Relaxed structures: I-4 ZnGa2S4(100) on P-31m BaSb2O6(10-12)

2 cells of ZnGa2S4(100) on 2 of BaSb2O6(10-12), with [001] along [1-210]; the film is strained by +2.8% and +2.8% in the plane and −3.1% along its normal. The learned potential PET-MAD placed the film on the substrate, for up to three pairs of terminations. DFT then relaxed up to 6 Å on each side of the interface, with the rest of the substrate held and the rest of the film rigid, and the same atoms of each slab alone.

The interface (16 Ba, 28 Ga, 96 O, 56 S, 32 Sb and 14 Zn atoms), relaxed in r2SCAN+rVV10:
242
Lattice="10.6268 0 0 0 10.8561 0 0 0 51.84" pbc="T T F"
O 3.589 7.866 6.562
O 8.902 7.866 6.562
O 2.026 0.107 6.796
O 7.339 0.107 6.796
Sb 2.525 9.164 7.346
Sb 7.838 9.164 7.346
O 4.271 1.929 7.59
O 9.585 1.929 7.59
Ba 2.63 5.605 7.841
Ba 7.944 5.605 7.841
O 1.196 8.096 8.112
O 6.509 8.096 8.112
O 1.647 2.902 8.159
O 6.96 2.902 8.159
Sb 2.659 1.177 8.424
Sb 7.973 1.177 8.424
O 3.315 10.125 8.855
O 8.628 10.125 8.855
O 4.701 4.423 9.118
O 10.014 4.423 9.118
Sb 5.296 2.485 9.195
Sb 10.609 2.485 9.195
O 1.019 0.794 9.498
O 6.332 0.794 9.498
O 3.656 1.75 10.082
O 8.97 1.75 10.082
O 1.655 5.806 10.152
O 6.969 5.806 10.152
Ba 0.086 9.241 10.201
Ba 5.399 9.241 10.201
O 4.281 6.736 10.68
O 9.595 6.736 10.68
Sb 5.306 5.031 10.942
Sb 10.62 5.031 10.942
O 0.608 3.155 11.005
O 5.921 3.155 11.005
O 2.041 8.22 11.653
O 7.355 8.22 11.653
Sb 2.66 6.333 11.789
Sb 7.974 6.333 11.789
O 3.678 4.64 12.037
O 8.991 4.64 12.037
Ba 2.657 2.208 12.59
Ba 7.97 2.208 12.59
O 1.021 5.542 12.602
O 6.334 5.542 12.602
O 4.292 9.729 12.578
O 9.606 9.729 12.578
O 1.636 10.632 13.143
O 6.949 10.632 13.143
Sb 2.657 8.936 13.404
Sb 7.97 8.936 13.404
O 3.271 7.041 13.54
O 8.585 7.041 13.54
O 4.699 1.275 14.081
O 10.012 1.275 14.081
Sb 0 10.236 14.217
Sb 5.313 10.236 14.217
O 1.021 8.541 14.478
O 6.334 8.541 14.478
O 1.636 2.774 15.019
O 6.949 2.774 15.019
Ba 0 6.109 15.031
Ba 5.313 6.109 15.031
O 3.678 9.443 15.043
O 8.991 9.443 15.043
O 4.292 3.677 15.583
O 9.606 3.677 15.583
Sb 0 1.981 15.844
Sb 5.313 1.981 15.844
O 0.615 0.086 15.981
O 5.928 0.086 15.981
O 2.042 5.176 16.521
O 7.355 5.176 16.521
Sb 2.657 3.281 16.658
Sb 7.97 3.281 16.658
O 3.678 1.585 16.919
O 8.991 1.585 16.919
O 1.021 2.488 17.484
O 6.334 2.488 17.484
O 4.292 6.675 17.459
O 9.606 6.675 17.459
Ba 2.657 10.01 17.471
Ba 7.97 10.01 17.471
O 1.636 7.578 18.024
O 6.949 7.578 18.024
Sb 2.657 5.882 18.285
Sb 7.97 5.882 18.285
O 3.271 3.987 18.422
O 8.585 3.987 18.422
O 4.699 9.077 18.962
O 10.012 9.077 18.962
Sb 0 7.182 19.099
Sb 5.313 7.182 19.099
O 1.021 5.486 19.36
O 6.334 5.486 19.36
Ba 0 3.054 19.912
Ba 5.313 3.054 19.912
O 3.678 6.389 19.924
O 8.991 6.389 19.924
O 1.636 10.576 19.9
O 6.949 10.576 19.9
O 4.275 0.625 20.447
O 9.622 0.611 20.456
Sb 0.001 9.773 20.713
Sb 5.311 9.79 20.703
O 5.945 7.914 20.84
O 0.608 7.883 20.863
O 7.435 2.121 21.421
Sb 2.66 0.239 21.544
Sb 7.984 0.224 21.522
O 1.997 2.107 21.48
O 3.698 9.407 21.814
O 8.999 9.38 21.799
O 4.296 3.471 22.321
Ba 7.91 6.894 22.304
O 6.325 10.335 22.322
O 9.638 3.605 22.434
O 1.036 10.25 22.355
Ba 2.541 7.122 22.564
O 1.594 4.522 23.023
O 7.011 4.465 22.96
Sb 2.671 2.809 23.24
Sb 7.998 2.77 23.24
O 8.599 0.849 23.315
O 3.243 0.87 23.351
O 4.754 5.94 23.395
Sb 5.314 4.079 23.942
Sb 10.625 4.037 24.109
O 9.687 5.89 24.129
O 6.309 2.352 24.183
O 1.05 2.361 24.319
O 6.758 7.983 24.377
Ba 5.306 10.5 24.62
Ba 0.008 10.797 24.654
O 3.695 3.37 24.814
O 0.734 8.176 24.782
O 9.085 3.1 24.888
Sb 5.321 6.955 24.999
O 3.865 8.141 24.979
O 5.766 5.133 25.591
Sb 0.005 6.697 25.62
O 0.804 4.96 25.772
S 5.651 1.712 27.131
S 8.421 10.135 27.118
S 8.156 4.512 27.22
O 10.155 7.236 27.366
S 5.979 7.606 27.391
Ga 7.024 0.536 28.372
Ga 9.397 8.566 28.399
Ga 7.025 5.95 28.483
Zn 4.699 2.914 28.698
Ga 9.206 3.555 28.845
Zn 4.662 8.413 28.985
S 0.37 9.87 29.579
S 2.906 1.83 29.717
S 0.409 4.575 29.673
S 2.893 7.216 29.722
S 5.606 4.659 29.809
S 8.316 1.799 29.86
S 8.23 7.32 29.922
S 5.746 10.127 29.936
Zn 9.765 0.404 31.019
Ga 1.631 8.65 31.015
Ga 4.246 0.526 31.074
Ga 1.635 3.198 31.051
Ga 4.207 5.887 31.092
Zn 9.716 5.989 31.073
S 5.667 1.87 32.279
S 8.273 4.559 32.297
S 5.635 7.252 32.266
S 2.912 10.024 32.338
S 8.265 9.968 32.307
S 0.377 1.86 32.396
S 2.875 4.586 32.389
S 0.419 7.32 32.429
Ga 6.968 0.509 33.603
Zn 4.336 3.218 33.613
Ga 9.597 3.226 33.608
Ga 6.968 5.937 33.603
Zn 4.336 8.646 33.613
Ga 9.597 8.654 33.608
S 0.371 4.574 34.823
S 0.371 10.002 34.823
S 2.925 1.823 34.86
S 8.251 1.893 34.906
S 5.681 4.597 34.945
S 2.925 7.251 34.86
S 8.251 7.321 34.906
S 5.681 10.025 34.945
Ga 4.284 0.512 36.166
Zn 9.649 0.504 36.171
Ga 1.654 3.223 36.161
Ga 4.284 5.94 36.166
Zn 9.649 5.932 36.171
Ga 1.654 8.651 36.161
S 5.684 1.86 37.382
S 8.238 4.537 37.419
S 5.684 7.288 37.382
S 8.238 9.965 37.419
S 0.367 1.883 37.504
S 2.938 4.607 37.464
S 0.367 7.311 37.504
S 2.938 10.035 37.464
Ga 6.968 0.509 38.72
Zn 4.336 3.218 38.73
Ga 9.597 3.226 38.725
Ga 6.968 5.937 38.72
Zn 4.336 8.646 38.73
Ga 9.597 8.654 38.725
S 0.397 4.567 39.913
S 0.397 9.995 39.913
S 2.91 1.842 39.978
S 8.27 1.892 40.025
S 2.91 7.27 39.978
S 8.27 7.321 40.025
S 5.66 4.604 40.06
S 5.66 10.032 40.06
Ga 4.258 0.537 41.28
Zn 9.718 0.497 41.252
Ga 1.669 3.25 41.291
Zn 9.718 5.925 41.252
Ga 4.258 5.965 41.28
Ga 1.669 8.678 41.291
S 5.693 1.787 42.511
S 8.243 4.665 42.528
S 5.693 7.215 42.511
S 8.243 10.093 42.528
S 2.939 4.621 42.614
S 2.939 10.049 42.614
S 0.378 1.91 42.656
S 0.378 7.338 42.656
Ga 9.149 2.904 43.497
Ga 9.149 8.332 43.497
Zn 4.764 3.545 43.602
Zn 4.764 8.973 43.602
Ga 6.896 0.482 44.072
Ga 6.896 5.91 44.072
S 8.306 1.85 45.182
S 8.306 7.278 45.182
S 5.619 4.633 45.296
S 5.619 10.061 45.296

The strained slab of I-4 ZnGa2S4(100) alone (28 Ga, 56 S and 14 Zn atoms), relaxed in r2SCAN+rVV10:
98
Lattice="10.6268 0 0 0 10.8561 0 0 0 32" pbc="T T F"
S 5.623 1.836 6.86
S 5.623 7.264 6.86
S 8.31 4.621 6.986
S 8.311 10.049 6.986
Ga 6.898 0.56 8.079
Ga 6.898 5.988 8.079
Zn 4.779 2.929 8.562
Zn 4.779 8.357 8.562
Ga 9.146 3.557 8.667
Ga 9.146 8.985 8.667
S 2.94 1.853 9.55
S 0.383 4.551 9.503
S 2.94 7.281 9.55
S 0.383 9.979 9.503
S 8.253 1.8 9.638
S 8.253 7.228 9.638
S 5.698 4.687 9.654
S 5.698 10.115 9.654
Ga 4.254 0.502 10.881
Zn 9.731 0.541 10.912
Ga 1.673 3.222 10.875
Ga 4.254 5.93 10.881
Zn 9.731 5.969 10.912
Ga 1.673 8.65 10.875
S 5.661 1.861 12.102
S 8.271 4.571 12.133
S 5.661 7.289 12.102
S 8.271 9.999 12.133
S 0.404 1.905 12.25
S 2.914 4.624 12.193
S 0.404 7.333 12.25
S 2.914 10.052 12.193
Ga 6.97 0.529 13.435
Zn 4.338 3.238 13.445
Ga 9.599 3.246 13.44
Ga 6.97 5.957 13.435
Zn 4.338 8.666 13.445
Ga 9.599 8.674 13.44
S 2.927 1.843 14.693
S 8.253 1.913 14.738
S 0.373 4.595 14.655
S 2.927 7.271 14.693
S 8.253 7.341 14.738
S 0.373 10.023 14.655
S 5.683 4.617 14.777
S 5.683 10.046 14.777
Ga 4.286 0.532 15.999
Zn 9.652 0.524 16.004
Ga 1.656 3.244 15.994
Ga 4.286 5.96 15.999
Zn 9.652 5.952 16.004
Ga 1.656 8.672 15.994
S 5.686 1.88 17.214
S 5.686 7.309 17.214
S 0.369 1.903 17.336
S 2.94 4.628 17.297
S 8.24 4.557 17.251
S 0.369 7.332 17.336
S 8.24 9.985 17.251
S 2.94 10.056 17.297
Ga 6.97 0.529 18.552
Zn 4.338 3.238 18.562
Ga 9.599 3.246 18.557
Ga 6.97 5.957 18.552
Zn 4.338 8.666 18.562
Ga 9.599 8.674 18.557
S 0.399 4.588 19.746
S 0.399 10.015 19.746
S 2.912 1.862 19.81
S 2.912 7.291 19.81
S 8.272 1.913 19.857
S 5.662 4.624 19.892
S 8.272 7.341 19.857
S 5.662 10.052 19.892
Zn 9.72 0.517 21.085
Ga 4.26 0.557 21.113
Ga 1.671 3.27 21.123
Zn 9.72 5.945 21.085
Ga 4.26 5.985 21.113
Ga 1.671 8.698 21.123
S 5.695 1.807 22.343
S 5.695 7.235 22.343
S 2.941 4.641 22.446
S 8.245 4.685 22.36
S 2.941 10.069 22.446
S 8.245 10.113 22.36
S 0.38 1.93 22.488
S 0.38 7.358 22.488
Ga 9.151 2.924 23.329
Ga 9.151 8.352 23.329
Zn 4.766 3.565 23.434
Zn 4.766 8.993 23.434
Ga 6.898 0.502 23.905
Ga 6.898 5.93 23.905
S 8.308 1.87 25.015
S 8.308 7.298 25.015
S 5.621 4.653 25.129
S 5.621 10.081 25.129
